Relaxed point defects in TaNbHf2C4 (R-3m)

Each is one defect in a periodic cell, named by the atoms that it adds and removes. Nearby atoms may have rearranged, and its site needn't be the most stable one. Unless it was free, the lattice is the bulk crystal's, which may come from another functional.

Cu in place of one Hf atom (C36CuHf17Nb9Ta9), relaxed in r2SCAN:
72
Lattice="1.607 0.9278 10.5258 -11.249 -0.9278 -10.5258 -17.677 -10.2058 -21.0515" pbc="T T T"
C -24.105 -10.213 -25.02
C -22.493 -9.283 -22.308
Ta -19.283 -7.413 -21.02
C -20.891 -8.346 -19.781
C -17.675 -8.346 -19.78
Hf -22.496 -9.284 -18.431
Hf -19.283 -9.28 -18.412
Hf -16.076 -9.281 -18.412
Hf -17.674 -6.493 -18.386
C -19.284 -7.424 -17.063
C -16.068 -7.424 -17.068
Nb -20.895 -8.352 -15.798
Nb -17.68 -8.355 -15.773
Nb -14.464 -8.351 -15.8
Nb -16.066 -5.566 -15.77
C -19.324 -9.256 -14.539
C -16.026 -9.252 -14.54
C -17.675 -6.5 -14.49
C -14.469 -6.491 -14.494
Hf -12.855 -7.422 -13.163
Hf -19.263 -7.453 -13.148
Hf -16.091 -7.453 -13.149
Hf -14.447 -4.603 -13.148
C -14.469 -8.354 -11.784
C -16.065 -5.57 -11.777
C -12.858 -5.56 -11.783
C -17.677 -8.318 -11.725
Ta -12.854 -3.672 -10.558
Ta -14.469 -6.492 -10.523
Ta -11.239 -6.489 -10.527
Ta -9.633 -3.715 -10.494
C -12.856 -7.422 -9.268
C -14.466 -4.641 -9.252
C -11.245 -4.641 -9.255
C -9.638 -1.856 -9.255
C -8.034 -4.638 -9.241
Hf -12.86 -5.562 -7.905
Hf -9.641 -5.566 -7.878
Hf -11.251 -2.782 -7.886
Hf -8.033 -2.782 -7.861
C -11.253 -6.497 -6.536
C -12.859 -3.712 -6.543
C -9.643 -3.711 -6.538
C -6.427 -3.711 -6.529
C -8.035 -0.925 -6.543
Nb -11.252 -4.642 -5.272
Nb -8.042 -4.643 -5.233
Nb -9.648 -1.856 -5.247
Nb -6.425 -1.853 -5.244
C -9.635 -5.563 -3.967
C -11.25 -2.829 -4.013
C -8.039 -2.779 -3.964
C -4.815 -2.78 -3.963
Hf -9.658 -3.678 -2.622
Hf -6.428 -3.711 -2.62
Hf -8.072 -0.931 -2.623
Hf -4.782 -0.932 -2.623
C -8.04 -4.642 -1.252
C -6.428 -1.85 -1.251
C -9.614 -1.872 -1.199
C -3.245 -1.873 -1.198
Ta -4.828 -2.787 0.035
Ta -6.429 -0.007 0.002
Ta -3.179 -0.018 -0.032
Ta -0.034 -0.02 -0.03
C -4.824 -0.93 1.274
C -1.606 -0.927 1.269
Hf -3.213 -1.855 2.638
C -3.216 -0.002 3.983
C -0.001 0 3.981
Nb -1.603 -0.926 5.271
Cu 0.005 0.003 7.299

Cu in place of one Ta atom (C36CuHf18Nb9Ta8), relaxed in r2SCAN:
72
Lattice="1.607 0.9278 10.5258 -11.249 -0.9278 -10.5258 -17.677 -10.2058 -21.0515" pbc="T T T"
C -24.107 -10.212 -25.032
C -22.502 -9.273 -22.315
Ta -19.267 -7.478 -21.06
C -20.889 -8.355 -19.796
C -17.681 -8.275 -19.758
Hf -19.269 -9.293 -18.454
Hf -22.496 -9.281 -18.424
Hf -16.079 -9.283 -18.429
Hf -17.675 -6.491 -18.393
C -19.291 -7.428 -17.077
C -16.068 -7.426 -17.068
Nb -20.888 -8.356 -15.813
Nb -17.674 -8.367 -15.783
Nb -14.481 -8.361 -15.777
Nb -16.068 -5.574 -15.764
C -19.286 -9.282 -14.508
C -16.071 -9.279 -14.486
C -17.676 -6.493 -14.503
C -14.469 -6.494 -14.506
Hf -19.301 -7.419 -13.191
Hf -12.852 -7.42 -13.188
Hf -14.461 -4.638 -13.155
Hf -16.077 -7.443 -13.127
C -17.754 -8.315 -11.812
C -14.387 -8.307 -11.832
C -16.071 -5.573 -11.781
C -12.854 -5.572 -11.789
Ta -11.25 -6.495 -10.558
Ta -14.479 -6.518 -10.529
Ta -12.833 -3.657 -10.526
Ta -9.682 -3.669 -10.534
Cu -15.668 -9.046 -10.403
C -12.855 -7.422 -9.269
C -14.471 -4.638 -9.263
C -11.251 -4.635 -9.27
C -8.031 -4.637 -9.266
C -9.579 -1.896 -9.232
Hf -12.857 -5.564 -7.898
Hf -9.637 -5.564 -7.913
Hf -11.254 -2.763 -7.928
Hf -8.031 -2.784 -7.867
C -11.249 -6.495 -6.554
C -9.65 -3.715 -6.551
C -12.857 -3.713 -6.547
C -6.434 -3.715 -6.537
C -8.037 -0.924 -6.543
Nb -11.253 -4.634 -5.287
Nb -8.035 -4.639 -5.267
Nb -9.655 -1.845 -5.257
Nb -6.434 -1.851 -5.238
C -9.648 -5.57 -3.992
C -11.253 -2.783 -3.982
C -8.033 -2.783 -3.978
C -4.826 -2.786 -3.972
Hf -9.648 -3.728 -2.665
Hf -6.435 -3.715 -2.617
Hf -8.056 -0.923 -2.602
Hf -4.819 -0.927 -2.629
C -8.042 -4.643 -1.264
C -9.65 -1.94 -1.286
C -6.434 -1.853 -1.255
C -3.215 -1.856 -1.257
Ta -4.824 -2.785 0.032
Ta -6.456 -0.002 -0.004
Ta -3.156 -0.008 0
C -1.688 -0.974 1.283
C -4.824 -0.935 1.263
Hf -3.231 -1.865 2.667
C -3.216 0 3.979
C -0.002 -0.001 3.964
Nb -1.594 -0.92 5.255
Hf 0.015 0.008 7.927

Cu in place of one Nb atom (C36CuHf18Nb8Ta9), relaxed in r2SCAN:
72
Lattice="1.607 0.9278 10.5258 -11.249 -0.9278 -10.5258 -17.677 -10.2058 -21.0515" pbc="T T T"
C -24.104 -10.21 -25.036
C -22.504 -9.283 -22.317
Ta -19.283 -7.429 -21.029
C -20.891 -8.35 -19.789
C -17.682 -8.35 -19.791
Hf -22.516 -9.274 -18.443
Hf -19.293 -9.297 -18.382
Hf -16.067 -9.276 -18.439
Hf -17.677 -6.493 -18.403
C -19.283 -7.427 -17.068
C -16.069 -7.427 -17.074
Nb -20.877 -8.404 -15.797
Nb -17.696 -8.371 -15.793
Nb -14.461 -8.349 -15.817
Nb -16.045 -5.512 -15.789
C -16.068 -9.277 -14.509
C -19.285 -9.215 -14.479
C -17.684 -6.494 -14.504
C -14.466 -6.491 -14.51
Hf -16.069 -7.418 -13.177
Hf -12.852 -7.42 -13.19
Hf -14.469 -4.62 -13.199
Hf -19.283 -7.419 -13.141
C -17.676 -8.354 -11.783
C -14.465 -8.351 -11.794
C -16.073 -5.569 -11.788
C -12.863 -5.569 -11.791
Ta -14.467 -6.491 -10.548
Ta -11.25 -6.495 -10.53
Ta -12.868 -3.704 -10.519
Ta -9.647 -3.707 -10.503
C -12.863 -7.426 -9.276
C -14.467 -4.639 -9.268
C -11.249 -4.639 -9.264
C -8.038 -4.641 -9.258
C -9.644 -1.861 -9.265
Hf -12.861 -5.584 -7.917
Hf -9.649 -5.571 -7.865
Hf -11.27 -2.781 -7.857
Hf -8.034 -2.784 -7.878
C -11.256 -6.499 -6.55
C -12.864 -3.785 -6.567
C -9.646 -3.708 -6.542
C -6.43 -3.713 -6.542
C -8.039 -0.925 -6.548
Nb -11.288 -4.6 -5.271
Nb -9.67 -1.861 -5.267
Nb -6.368 -1.861 -5.263
Nb -8.038 -4.641 -5.235
C -9.638 -5.565 -3.981
C -11.195 -2.816 -3.953
C -8.038 -2.79 -3.978
C -4.893 -2.825 -3.962
Hf -8.031 -0.929 -2.651
Hf -4.808 -0.942 -2.673
Hf -9.639 -3.712 -2.615
Hf -6.445 -3.721 -2.606
C -8.04 -4.642 -1.254
C -9.645 -1.853 -1.257
C -6.431 -1.857 -1.262
C -3.216 -1.857 -1.271
Ta -4.811 -2.777 -0.006
Ta -6.427 -0.005 -0.023
Ta -3.213 -0.014 0.007
Ta -0.015 -0.009 0.009
C -4.822 -0.931 1.258
C -1.607 -0.928 1.273
Hf -3.201 -1.848 2.673
C 0.063 0.036 3.941
C -3.282 0.03 3.959
Cu -1.196 -0.691 5.389
Hf -0.007 -0.004 7.878

Cu in place of one C atom (C35CuHf18Nb9Ta9), relaxed in r2SCAN:
72
Lattice="1.607 0.9278 10.5258 -11.249 -0.9278 -10.5258 -17.677 -10.2058 -21.0515" pbc="T T T"
C -24.106 -10.202 -25.031
C -22.501 -9.275 -22.317
C -20.902 -8.343 -19.802
C -17.677 -8.341 -19.802
Hf -19.379 -9.224 -18.518
Hf -15.975 -9.223 -18.517
Hf -22.498 -9.285 -18.4
Hf -17.677 -6.509 -18.409
C -19.288 -7.416 -17.076
C -16.068 -7.416 -17.077
Nb -20.859 -8.368 -15.795
Nb -14.497 -8.37 -15.794
Nb -16.047 -5.58 -15.806
Nb -17.678 -8.176 -15.698
C -19.295 -9.271 -14.496
C -16.058 -9.271 -14.496
C -17.678 -6.484 -14.478
C -14.461 -6.497 -14.506
Hf -12.857 -7.423 -13.18
Hf -19.297 -7.425 -13.142
Hf -16.058 -7.428 -13.146
Hf -14.454 -4.648 -13.142
C -17.679 -8.348 -11.788
C -14.459 -8.348 -11.795
C -16.069 -5.566 -11.786
C -12.855 -5.57 -11.792
Ta -17.661 -6.487 -10.535
Ta -14.477 -6.489 -10.539
Ta -11.253 -6.497 -10.52
Ta -12.871 -3.696 -10.541
C -12.843 -7.415 -9.274
C -11.249 -4.652 -9.276
C -14.468 -4.634 -9.275
C -8.03 -4.636 -9.278
C -9.634 -1.86 -9.276
Hf -11.25 -2.893 -7.992
Hf -12.862 -5.563 -7.875
Hf -9.636 -5.563 -7.875
Hf -8.047 -2.776 -7.883
C -12.861 -3.717 -6.551
C -9.639 -3.717 -6.55
C -8.028 -0.929 -6.551
C -11.247 -6.493 -6.54
C -6.43 -3.712 -6.549
Nb -11.248 -4.603 -5.269
Nb -8.052 -4.649 -5.276
Nb -6.428 -1.829 -5.28
Nb -9.492 -1.943 -5.173
C -9.644 -5.568 -3.972
C -11.248 -2.797 -3.971
C -8.026 -2.79 -3.952
C -4.83 -2.789 -3.956
Hf -9.651 -3.721 -2.617
Hf -6.426 -3.71 -2.633
Hf -8.033 -0.914 -2.621
Hf -4.824 -0.915 -2.616
C -8.036 -4.64 -1.258
C -9.641 -1.858 -1.263
C -6.427 -1.855 -1.26
C -3.217 -1.857 -1.262
Ta -8.021 -2.773 -0.009
Ta -4.82 -2.783 0.014
Ta -6.43 -0.015 -0.013
Ta -3.208 -0.02 -0.015
Ta -0.003 -0.002 0.02
C -1.615 -0.933 1.246
C -4.819 -0.934 1.251
Hf -3.204 -1.85 2.642
C -3.221 -0.001 3.975
Cu -0.001 0 4.034
Nb -1.759 -1.016 5.352
Hf 0.003 0.001 7.843
